Relaxed structures from a DFT study of these cases:
- MoOCl4 adsorbed on bare amorphous Al2O3
- the reaction MoOCl4 → MoOCl3* + Cl* on bare amorphous Al2O3

They can include metastable forms and reference structures, such as a clean host or a free molecule. Learned potentials proposed many of the starting structures, and made any amorphous part.

A slab (Al36Cl4H6MoO58), relaxed in r2SCAN+rVV10 with the first 52 atoms held:
105
Lattice="10.3634 0 0 -0.0736 10.699 0 0 0 30" pbc="T T F"
H 0.559 4.656 6
H 9.607 0.713 6.198
H 5.632 10.403 6.731
O 0.467 5.129 6.828
O 9.748 10.666 6.761
H 9.216 6.821 7.071
O 5.081 10.394 7.52
H 5.85 3.325 7.611
H 1.074 0.032 7.696
O 8.667 6.339 7.703
O 9.895 2.857 7.856
O 7.309 9.059 7.923
O 7.394 1.112 8.008
O 5.21 2.731 8.013
O 2.407 3.369 8.13
Al 9.449 4.684 8.081
Al 1.776 5.05 8.104
O 2.843 6.349 8.106
Al 8.641 10.293 8.097
O 1.708 0.529 8.281
Al 1.059 2.227 8.485
Al 5.694 1.061 8.626
O 7.882 4.029 8.639
O 9.609 8.793 8.656
Al 8.473 2.212 8.85
Al 5.698 9.097 8.78
Al 8.071 7.672 8.858
O 3.776 9.044 9.201
Al 3.864 3.176 9.336
O 0.419 4.942 9.326
O 9.387 0.712 9.424
Al 3.141 7.388 9.432
O 4.031 1.361 9.509
O 6.329 7.542 9.528
Al 2.936 10.63 9.5
O 5.972 10.427 9.972
Al 6.879 4.149 10.114
O 0.801 2.328 10.245
O 5.134 4.168 10.174
Al 10.305 8.272 10.16
O 1.593 7.613 10.329
O 9.011 7.104 10.36
O 7.605 2.534 10.503
O 2.728 4.054 10.619
Al 0.226 0.58 10.739
O 4.096 6.629 10.674
Al 0.954 4.024 10.782
O 1.936 10.629 10.955
O 7.274 5.504 11.122
Al 5.875 6.843 11.183
O 9.971 9.604 11.252
Al 4.009 4.947 11.604
Al 5.901 10.106 11.676
Al 8.939 6.054 11.804
Al 8.112 1.832 11.993
O 10.135 4.627 12.009
Al 1.833 7.175 12.05
O 6.313 8.387 12.138
O 9.79 1.368 12.179
O 7.259 0.373 12.473
O 0.107 7.343 12.498
O 4.405 10.524 12.533
O 2.456 5.624 12.614
O 5.204 5.955 12.641
O 4.574 3.464 12.669
Al 2.531 10.351 12.689
O 2.551 8.509 12.931
Al 10.104 9.021 12.931
O 2.354 1.481 13.21
O 7.612 2.808 13.41
Al 0.607 1.377 13.522
O 8.521 5.877 13.559
O 0.776 10.314 13.553
Al 3.509 2.616 13.814
Al 5.931 3.233 13.795
Al 6.932 8.315 13.806
O 8.557 9.056 13.792
Al 9.887 4.661 13.891
Al 7.795 10.627 14.136
O 0.013 2.884 14.191
Al 4.863 0.03 14.309
Al 2.41 5.367 14.376
Al 5.127 6.046 14.359
O 5.019 1.789 14.482
O 6.283 9.835 14.568
Al 2.726 8.363 14.749
O 2.984 3.855 14.842
O 6.073 4.616 14.848
O 0.731 5.57 14.818
Al 8.751 2.642 14.886
O 3.544 6.691 14.889
O 6.467 7.064 14.866
O 3.441 9.919 14.944
O 8.655 0.98 15.189
Al 7.625 5.641 15.212
O 8.752 4.27 15.417
O 1.227 8.135 15.531
Al 0.272 6.825 15.956
O 8.84 7.027 16.071
Cl 7.014 5.516 17.574
Cl 6.551 8.852 17.61
Mo 8.402 7.626 17.841
O 9.525 8.855 17.876
Cl 0.31 6.09 18.029
Cl 8.301 7.169 20.051

A slab (Al36Cl4H6MoO58), relaxed in r2SCAN+rVV10 with the first 52 atoms held:
105
Lattice="10.3634 0 0 -0.0736 10.699 0 0 0 30" pbc="T T F"
H 0.559 4.656 6
H 9.607 0.713 6.198
H 5.632 10.403 6.731
O 0.467 5.129 6.828
O 9.748 10.666 6.761
H 9.216 6.821 7.071
O 5.081 10.394 7.52
H 5.85 3.325 7.611
H 1.074 0.032 7.696
O 8.667 6.339 7.703
O 9.895 2.857 7.856
O 7.309 9.059 7.923
O 7.394 1.112 8.008
O 5.21 2.731 8.013
O 2.407 3.369 8.13
Al 9.449 4.684 8.081
Al 1.776 5.05 8.104
O 2.843 6.349 8.106
Al 8.641 10.293 8.097
O 1.708 0.529 8.281
Al 1.059 2.227 8.485
Al 5.694 1.061 8.626
O 7.882 4.029 8.639
O 9.609 8.793 8.656
Al 8.473 2.212 8.85
Al 5.698 9.097 8.78
Al 8.071 7.672 8.858
O 3.776 9.044 9.201
Al 3.864 3.176 9.336
O 0.419 4.942 9.326
O 9.387 0.712 9.424
Al 3.141 7.388 9.432
O 4.031 1.361 9.509
O 6.329 7.542 9.528
Al 2.936 10.63 9.5
O 5.972 10.427 9.972
Al 6.879 4.149 10.114
O 0.801 2.328 10.245
O 5.134 4.168 10.174
Al 10.305 8.272 10.16
O 1.593 7.613 10.329
O 9.011 7.104 10.36
O 7.605 2.534 10.503
O 2.728 4.054 10.619
Al 0.226 0.58 10.739
O 4.096 6.629 10.674
Al 0.954 4.024 10.782
O 1.936 10.629 10.955
O 7.274 5.504 11.122
Al 5.875 6.843 11.183
O 9.971 9.604 11.252
Al 4.009 4.947 11.604
Al 5.897 10.112 11.676
Al 8.946 6.05 11.793
Al 8.108 1.835 11.996
O 10.142 4.624 12.008
Al 1.829 7.173 12.048
O 6.303 8.391 12.139
O 9.786 1.371 12.179
O 7.253 0.377 12.479
O 0.102 7.339 12.49
O 4.405 10.534 12.535
O 2.454 5.625 12.619
O 5.204 5.953 12.644
O 4.576 3.465 12.671
Al 2.531 10.354 12.693
O 2.55 8.512 12.917
Al 10.101 9.016 12.936
O 2.348 1.49 13.212
O 7.606 2.814 13.412
Al 0.603 1.377 13.523
O 8.526 5.861 13.537
O 0.771 10.316 13.554
Al 3.506 2.623 13.815
Al 5.927 3.238 13.804
Al 6.918 8.329 13.808
O 8.548 9.059 13.791
Al 9.9 4.66 13.89
Al 7.788 10.631 14.143
O 0.008 2.884 14.196
Al 4.856 0.035 14.314
Al 2.402 5.377 14.385
Al 5.114 6.047 14.361
O 5.014 1.795 14.49
O 6.275 9.841 14.58
Al 2.706 8.369 14.734
O 3.001 3.871 14.843
O 0.726 5.564 14.835
Al 8.744 2.649 14.887
O 6.076 4.624 14.862
O 3.538 6.705 14.891
O 6.465 7.061 14.856
O 3.414 9.931 14.921
Al 7.641 5.652 15.145
O 8.646 0.988 15.193
O 8.74 4.277 15.421
O 1.183 8.13 15.466
Al 0.276 6.812 16.003
O 8.828 7.007 16.047
O 6.815 8.551 17.352
Cl 7.068 5.552 17.661
Mo 8.182 7.694 17.717
Cl 9.674 9.394 17.703
Cl 0.454 6.18 18.057
Cl 8.117 7.492 19.966

A slab (Al36Cl4H6MoO58), relaxed in r2SCAN+rVV10 with the first 52 atoms held:
105
Lattice="10.3634 0 0 -0.0736 10.699 0 0 0 30" pbc="T T F"
H 0.559 4.656 6
H 9.607 0.713 6.198
H 5.632 10.403 6.731
O 0.467 5.129 6.828
O 9.748 10.666 6.761
H 9.216 6.821 7.071
O 5.081 10.394 7.52
H 5.85 3.325 7.611
H 1.074 0.032 7.696
O 8.667 6.339 7.703
O 9.895 2.857 7.856
O 7.309 9.059 7.923
O 7.394 1.112 8.008
O 5.21 2.731 8.013
O 2.407 3.369 8.13
Al 9.449 4.684 8.081
Al 1.776 5.05 8.104
O 2.843 6.349 8.106
Al 8.641 10.293 8.097
O 1.708 0.529 8.281
Al 1.059 2.227 8.485
Al 5.694 1.061 8.626
O 7.882 4.029 8.639
O 9.609 8.793 8.656
Al 8.473 2.212 8.85
Al 5.698 9.097 8.78
Al 8.071 7.672 8.858
O 3.776 9.044 9.201
Al 3.864 3.176 9.336
O 0.419 4.942 9.326
O 9.387 0.712 9.424
Al 3.141 7.388 9.432
O 4.031 1.361 9.509
O 6.329 7.542 9.528
Al 2.936 10.63 9.5
O 5.972 10.427 9.972
Al 6.879 4.149 10.114
O 0.801 2.328 10.245
O 5.134 4.168 10.174
Al 10.305 8.272 10.16
O 1.593 7.613 10.329
O 9.011 7.104 10.36
O 7.605 2.534 10.503
O 2.728 4.054 10.619
Al 0.226 0.58 10.739
O 4.096 6.629 10.674
Al 0.954 4.024 10.782
O 1.936 10.629 10.955
O 7.274 5.504 11.122
Al 5.875 6.843 11.183
O 9.971 9.604 11.252
Al 4.009 4.947 11.604
Al 5.838 10.148 11.688
Al 8.94 6.039 11.774
O 10.14 4.621 11.927
Al 8.09 1.859 12.041
Al 1.82 7.177 12.055
O 6.233 8.413 12.139
O 9.778 1.415 12.157
O 7.234 0.375 12.479
O 0.058 7.295 12.484
O 2.442 5.624 12.619
O 5.208 5.957 12.644
O 4.344 10.545 12.584
O 4.521 3.477 12.727
Al 2.439 10.38 12.709
Al 10.058 8.985 12.916
O 2.521 8.499 12.957
O 2.158 1.491 13.321
O 7.545 2.751 13.54
O 0.753 10.231 13.532
O 8.567 5.622 13.554
Al 0.345 1.283 13.704
Al 10.04 4.601 13.708
Al 3.381 2.612 13.823
Al 6.834 8.38 13.805
O 8.5 8.987 13.764
Al 5.847 3.178 13.914
Al 7.828 10.619 14.125
O 10.205 2.985 14.317
Al 4.807 0.03 14.376
Al 2.402 5.392 14.393
Al 5.108 6.059 14.358
O 4.853 1.784 14.514
O 6.283 9.889 14.598
O 9.197 0.857 14.734
O 0.694 5.591 14.72
O 6.5 7.058 14.827
Al 2.647 8.366 14.779
O 2.931 3.874 14.873
O 6.076 4.646 14.873
O 3.532 6.705 14.907
O 3.436 9.863 15.039
Al 8.61 2.527 15.112
Al 7.649 5.654 15.065
O 1.131 8.103 15.551
O 8.509 4.189 15.927
Al 0.171 6.777 15.93
O 8.806 6.534 16.261
Cl 7.135 1.678 16.518
Mo 8.653 5.007 17.728
Cl 0.82 5.584 17.701
Cl 6.4 4.929 17.901
O 9.184 3.599 18.432
Cl 8.672 6.535 19.426

A slab (Al36Cl4H6MoO58), relaxed in r2SCAN+rVV10 with the first 52 atoms held:
105
Lattice="10.3634 0 0 -0.0736 10.699 0 0 0 30" pbc="T T F"
H 0.559 4.656 6
H 9.607 0.713 6.198
H 5.632 10.403 6.731
O 0.467 5.129 6.828
O 9.748 10.666 6.761
H 9.216 6.821 7.071
O 5.081 10.394 7.52
H 5.85 3.325 7.611
H 1.074 0.032 7.696
O 8.667 6.339 7.703
O 9.895 2.857 7.856
O 7.309 9.059 7.923
O 7.394 1.112 8.008
O 5.21 2.731 8.013
O 2.407 3.369 8.13
Al 9.449 4.684 8.081
Al 1.776 5.05 8.104
O 2.843 6.349 8.106
Al 8.641 10.293 8.097
O 1.708 0.529 8.281
Al 1.059 2.227 8.485
Al 5.694 1.061 8.626
O 7.882 4.029 8.639
O 9.609 8.793 8.656
Al 8.473 2.212 8.85
Al 5.698 9.097 8.78
Al 8.071 7.672 8.858
O 3.776 9.044 9.201
Al 3.864 3.176 9.336
O 0.419 4.942 9.326
O 9.387 0.712 9.424
Al 3.141 7.388 9.432
O 4.031 1.361 9.509
O 6.329 7.542 9.528
Al 2.936 10.63 9.5
O 5.972 10.427 9.972
Al 6.879 4.149 10.114
O 0.801 2.328 10.245
O 5.134 4.168 10.174
Al 10.305 8.272 10.16
O 1.593 7.613 10.329
O 9.011 7.104 10.36
O 7.605 2.534 10.503
O 2.728 4.054 10.619
Al 0.226 0.58 10.739
O 4.096 6.629 10.674
Al 0.954 4.024 10.782
O 1.936 10.629 10.955
O 7.274 5.504 11.122
Al 5.875 6.843 11.183
O 9.971 9.604 11.252
Al 4.009 4.947 11.604
Al 5.896 10.112 11.676
Al 8.946 6.05 11.793
Al 8.108 1.834 11.996
O 10.142 4.623 12.008
Al 1.829 7.173 12.048
O 6.303 8.392 12.139
O 9.786 1.372 12.179
O 7.253 0.377 12.479
O 0.102 7.339 12.49
O 4.405 10.535 12.535
O 2.453 5.625 12.62
O 5.205 5.953 12.644
O 4.575 3.465 12.671
Al 2.531 10.355 12.693
O 2.551 8.512 12.915
Al 10.102 9.016 12.937
O 2.348 1.49 13.213
O 7.606 2.814 13.412
Al 0.602 1.377 13.523
O 8.526 5.861 13.536
O 0.771 10.317 13.553
Al 3.506 2.623 13.816
Al 5.927 3.238 13.804
Al 6.917 8.329 13.808
O 8.548 9.059 13.791
Al 9.9 4.66 13.889
Al 7.788 10.631 14.143
O 0.008 2.885 14.197
Al 4.856 0.035 14.314
Al 2.402 5.377 14.385
Al 5.114 6.047 14.361
O 5.014 1.795 14.49
O 6.275 9.841 14.58
Al 2.705 8.37 14.733
O 3.001 3.872 14.844
O 0.726 5.564 14.836
Al 8.744 2.649 14.886
O 6.075 4.624 14.862
O 3.537 6.705 14.892
O 6.465 7.061 14.856
O 3.413 9.932 14.921
Al 7.641 5.652 15.142
O 8.648 0.988 15.192
O 8.739 4.277 15.421
O 1.18 8.132 15.459
Al 0.274 6.815 16.001
O 8.826 7.005 16.046
O 6.811 8.545 17.355
Cl 7.07 5.55 17.666
Mo 8.181 7.691 17.717
Cl 9.667 9.397 17.694
Cl 0.454 6.188 18.056
Cl 8.121 7.497 19.967

A slab (Al36Cl4H6MoO58), relaxed in r2SCAN+rVV10 with the first 52 atoms held:
105
Lattice="10.3634 0 0 -0.0736 10.699 0 0 0 30" pbc="T T F"
H 0.559 4.656 6
H 9.607 0.713 6.198
H 5.632 10.403 6.731
O 0.467 5.129 6.828
O 9.748 10.666 6.761
H 9.216 6.821 7.071
O 5.081 10.394 7.52
H 5.85 3.325 7.611
H 1.074 0.032 7.696
O 8.667 6.339 7.703
O 9.895 2.857 7.856
O 7.309 9.059 7.923
O 7.394 1.112 8.008
O 5.21 2.731 8.013
O 2.407 3.369 8.13
Al 9.449 4.684 8.081
Al 1.776 5.05 8.104
O 2.843 6.349 8.106
Al 8.641 10.293 8.097
O 1.708 0.529 8.281
Al 1.059 2.227 8.485
Al 5.694 1.061 8.626
O 7.882 4.029 8.639
O 9.609 8.793 8.656
Al 8.473 2.212 8.85
Al 5.698 9.097 8.78
Al 8.071 7.672 8.858
O 3.776 9.044 9.201
Al 3.864 3.176 9.336
O 0.419 4.942 9.326
O 9.387 0.712 9.424
Al 3.141 7.388 9.432
O 4.031 1.361 9.509
O 6.329 7.542 9.528
Al 2.936 10.63 9.5
O 5.972 10.427 9.972
Al 6.879 4.149 10.114
O 0.801 2.328 10.245
O 5.134 4.168 10.174
Al 10.305 8.272 10.16
O 1.593 7.613 10.329
O 9.011 7.104 10.36
O 7.605 2.534 10.503
O 2.728 4.054 10.619
Al 0.226 0.58 10.739
O 4.096 6.629 10.674
Al 0.954 4.024 10.782
O 1.936 10.629 10.955
O 7.274 5.504 11.122
Al 5.875 6.843 11.183
O 9.971 9.604 11.252
Al 4.009 4.947 11.604
Al 5.895 10.111 11.677
Al 8.941 6.044 11.79
Al 8.107 1.831 11.996
O 10.144 4.631 12.003
Al 1.836 7.178 12.053
O 6.297 8.392 12.142
O 9.786 1.367 12.18
O 7.256 0.371 12.478
O 0.11 7.343 12.501
O 4.404 10.533 12.544
O 2.457 5.627 12.621
O 5.208 5.945 12.637
O 4.566 3.465 12.68
Al 2.527 10.354 12.695
O 2.554 8.512 12.939
Al 10.1 9.019 12.927
O 2.341 1.48 13.227
O 7.6 2.806 13.414
Al 0.589 1.371 13.538
O 8.519 5.848 13.531
O 0.772 10.307 13.558
Al 3.497 2.62 13.825
Al 5.923 3.237 13.81
Al 6.918 8.329 13.81
O 8.551 9.048 13.779
Al 9.901 4.67 13.889
Al 7.81 10.623 14.137
O 0.018 2.905 14.18
Al 4.869 0.036 14.321
Al 2.399 5.378 14.387
Al 5.118 6.04 14.352
O 5.011 1.797 14.498
O 6.295 9.85 14.592
O 0.722 5.597 14.827
O 6.454 7.062 14.847
Al 2.736 8.366 14.759
Al 8.756 2.65 14.872
O 2.975 3.864 14.85
O 6.071 4.62 14.87
O 3.547 6.691 14.893
O 3.45 9.92 14.956
O 8.727 0.979 15.144
Al 7.64 5.65 15.159
O 8.736 4.266 15.43
O 1.255 8.138 15.57
Al 0.225 6.874 15.947
O 8.813 6.988 15.978
O 7.221 5.75 17.2
Cl 9.252 9.146 17.743
Mo 8.049 7.138 17.797
Cl 6.172 8.386 17.846
Cl 0.131 6.035 18.007
Cl 8.149 6.696 19.997

A slab (Al36Cl4H6MoO58), relaxed in r2SCAN+rVV10 with the first 52 atoms held:
105
Lattice="10.3634 0 0 -0.0736 10.699 0 0 0 30" pbc="T T F"
H 0.559 4.656 6
H 9.607 0.713 6.198
H 5.632 10.403 6.731
O 0.467 5.129 6.828
O 9.748 10.666 6.761
H 9.216 6.821 7.071
O 5.081 10.394 7.52
H 5.85 3.325 7.611
H 1.074 0.032 7.696
O 8.667 6.339 7.703
O 9.895 2.857 7.856
O 7.309 9.059 7.923
O 7.394 1.112 8.008
O 5.21 2.731 8.013
O 2.407 3.369 8.13
Al 9.449 4.684 8.081
Al 1.776 5.05 8.104
O 2.843 6.349 8.106
Al 8.641 10.293 8.097
O 1.708 0.529 8.281
Al 1.059 2.227 8.485
Al 5.694 1.061 8.626
O 7.882 4.029 8.639
O 9.609 8.793 8.656
Al 8.473 2.212 8.85
Al 5.698 9.097 8.78
Al 8.071 7.672 8.858
O 3.776 9.044 9.201
Al 3.864 3.176 9.336
O 0.419 4.942 9.326
O 9.387 0.712 9.424
Al 3.141 7.388 9.432
O 4.031 1.361 9.509
O 6.329 7.542 9.528
Al 2.936 10.63 9.5
O 5.972 10.427 9.972
Al 6.879 4.149 10.114
O 0.801 2.328 10.245
O 5.134 4.168 10.174
Al 10.305 8.272 10.16
O 1.593 7.613 10.329
O 9.011 7.104 10.36
O 7.605 2.534 10.503
O 2.728 4.054 10.619
Al 0.226 0.58 10.739
O 4.096 6.629 10.674
Al 0.954 4.024 10.782
O 1.936 10.629 10.955
O 7.274 5.504 11.122
Al 5.875 6.843 11.183
O 9.971 9.604 11.252
Al 4.009 4.947 11.604
Al 5.849 10.137 11.69
Al 8.947 6.04 11.77
O 10.144 4.625 11.944
Al 8.093 1.855 12.039
Al 1.825 7.181 12.053
O 9.777 1.405 12.153
O 6.253 8.403 12.151
O 7.234 0.374 12.491
O 0.069 7.304 12.483
O 2.449 5.628 12.616
O 5.208 5.962 12.645
O 4.351 10.528 12.583
O 4.511 3.47 12.713
Al 2.442 10.382 12.701
Al 10.061 8.989 12.916
O 2.534 8.501 12.956
O 2.165 1.479 13.31
O 7.549 2.769 13.517
O 8.567 5.675 13.547
O 0.758 10.23 13.533
Al 0.347 1.283 13.7
Al 10.01 4.603 13.743
Al 3.377 2.605 13.814
Al 6.859 8.357 13.82
O 8.514 8.988 13.784
Al 5.842 3.155 13.887
Al 7.831 10.622 14.139
O 10.239 2.975 14.291
Al 4.819 0.017 14.372
Al 2.401 5.38 14.381
Al 5.101 6.058 14.355
O 4.851 1.771 14.495
O 6.292 9.868 14.606
O 9.192 0.876 14.74
O 0.697 5.604 14.727
O 6.524 7.024 14.848
Al 2.665 8.37 14.771
O 2.921 3.863 14.868
O 6.029 4.62 14.85
O 3.527 6.698 14.91
Al 7.611 5.551 15.023
Al 8.625 2.568 15.11
O 3.461 9.853 15.059
O 1.144 8.142 15.548
O 8.555 4.235 15.826
Al 0.243 6.792 15.938
O 8.851 6.586 16.36
Cl 7.108 1.702 16.489
Cl 0.9 5.68 17.729
Cl 6.419 5.087 17.836
Mo 8.661 5.292 17.783
Cl 9.298 3.312 18.634
O 8.756 6.275 19.123

A slab (Al36Cl4H6MoO58), relaxed in r2SCAN+rVV10 with the first 52 atoms held:
105
Lattice="10.3634 0 0 -0.0736 10.699 0 0 0 30" pbc="T T F"
H 0.559 4.656 6
H 9.607 0.713 6.198
H 5.632 10.403 6.731
O 0.467 5.129 6.828
O 9.748 10.666 6.761
H 9.216 6.821 7.071
O 5.081 10.394 7.52
H 5.85 3.325 7.611
H 1.074 0.032 7.696
O 8.667 6.339 7.703
O 9.895 2.857 7.856
O 7.309 9.059 7.923
O 7.394 1.112 8.008
O 5.21 2.731 8.013
O 2.407 3.369 8.13
Al 9.449 4.684 8.081
Al 1.776 5.05 8.104
O 2.843 6.349 8.106
Al 8.641 10.293 8.097
O 1.708 0.529 8.281
Al 1.059 2.227 8.485
Al 5.694 1.061 8.626
O 7.882 4.029 8.639
O 9.609 8.793 8.656
Al 8.473 2.212 8.85
Al 5.698 9.097 8.78
Al 8.071 7.672 8.858
O 3.776 9.044 9.201
Al 3.864 3.176 9.336
O 0.419 4.942 9.326
O 9.387 0.712 9.424
Al 3.141 7.388 9.432
O 4.031 1.361 9.509
O 6.329 7.542 9.528
Al 2.936 10.63 9.5
O 5.972 10.427 9.972
Al 6.879 4.149 10.114
O 0.801 2.328 10.245
O 5.134 4.168 10.174
Al 10.305 8.272 10.16
O 1.593 7.613 10.329
O 9.011 7.104 10.36
O 7.605 2.534 10.503
O 2.728 4.054 10.619
Al 0.226 0.58 10.739
O 4.096 6.629 10.674
Al 0.954 4.024 10.781
O 1.936 10.629 10.955
O 7.274 5.504 11.122
Al 5.875 6.843 11.183
O 9.971 9.604 11.252
Al 4.009 4.947 11.604
Al 8.898 5.97 11.748
Al 5.953 10.156 11.692
Al 8.159 1.926 12.027
O 10.025 4.517 11.958
Al 1.896 7.188 12.031
O 6.354 8.415 12.138
O 9.84 1.4 12.193
O 7.283 0.46 12.527
O 4.447 10.548 12.543
O 2.438 5.621 12.583
O 5.197 5.992 12.648
O 0.121 7.373 12.62
O 4.648 3.5 12.676
Al 2.591 10.39 12.666
O 2.61 8.547 12.832
Al 10.133 9.136 12.949
O 2.429 1.525 13.184
O 7.716 3.16 13.166
Al 0.684 1.407 13.515
O 0.845 10.366 13.543
O 8.608 5.965 13.583
Al 3.6 2.65 13.815
Al 6.066 3.265 13.779
Al 9.583 4.238 13.821
Al 6.911 8.345 13.832
O 8.576 9.097 13.836
Al 7.838 0.01 14.208
Al 4.849 0.032 14.337
O 0.06 2.72 14.427
Al 2.285 5.316 14.361
Al 5.055 6.052 14.369
O 5.096 1.795 14.464
O 0.558 5.31 14.535
Al 10.133 6.857 14.471
O 6.273 9.841 14.599
Al 2.616 8.344 14.651
O 3.03 3.882 14.831
O 6.028 4.638 14.889
O 3.436 6.689 14.863
O 6.444 7.059 14.865
O 3.392 9.884 14.905
O 0.952 8.004 15.009
O 8.45 1.128 15.268
Al 7.566 5.584 15.261
O 8.628 4.153 15.416
Al 9.259 2.55 15.812
O 8.914 6.857 15.891
Cl 9.357 9.505 17.308
Cl 7.212 5.745 17.655
Mo 9.09 7.327 17.691
Cl 10.056 2.385 17.755
O 0.202 6.678 18.056
Cl 8.259 7.622 19.789
